Relaxed crystal structures

CeBiSe2F2 (R-3m), relaxed in r2SCAN+rVV10:
{"group": "R-3m", "cell": {"a": 4.189, "c": 27.795}, "sites": [["Ce", "3a", 0, 0, 0], ["Bi", "3b", 0, 0, 0.5], ["Se", "6c", 0, 0, 0.1077], ["F", "6c", 0, 0, 0.3206]]}

Ni3Bi2S2 (R-3m), relaxed in r2SCAN+rVV10:
{"group": "R-3m", "cell": {"a": 5.758, "c": 12.916}, "sites": [["Ni", "9d", 0.5, 0, 0.5], ["Bi", "3a", 0, 0, 0], ["Bi", "3b", 0, 0, 0.5], ["S", "6c", 0, 0, 0.2739]]}

C3Bi (R-3m), relaxed in r2SCAN+rVV10:
{"group": "R-3m", "cell": {"a": 4.253, "c": 26.803}, "sites": [["C", "18f", 0.3335, 0, 0], ["Bi", "6c", 0, 0, 0.1342]]}

NiC6Bi2 (R-3m), relaxed in r2SCAN+rVV10:
{"group": "R-3m", "cell": {"a": 4.237, "c": 27.494}, "sites": [["C", "18f", 0.3334, 0, 0], ["Bi", "6c", 0, 0, 0.1272], ["Ni", "3b", 0, 0, 0.5]]}

PtC6Bi2 (R-3m), relaxed in r2SCAN+rVV10:
{"group": "R-3m", "cell": {"a": 4.254, "c": 28.401}, "sites": [["C", "18f", 0.3334, 0, 0], ["Bi", "6c", 0, 0, 0.1227], ["Pt", "3b", 0, 0, 0.5]]}

NiBi (P63/mmc), relaxed in r2SCAN+rVV10:
{"group": "P6_3/mmc", "cell": {"a": 4.096, "c": 5.215}, "sites": [["Ni", "2a", 0, 0, 0], ["Bi", "2c", "1/3", "2/3", 0.25]]}

NiC3Bi (R-3m), relaxed in r2SCAN+rVV10:
{"group": "R-3m", "cell": {"a": 4.204, "c": 30.078}, "sites": [["C", "18f", 0.3333, 0, 0], ["Bi", "6c", 0, 0, 0.4497], ["Ni", "6c", 0, 0, 0.1592]]}
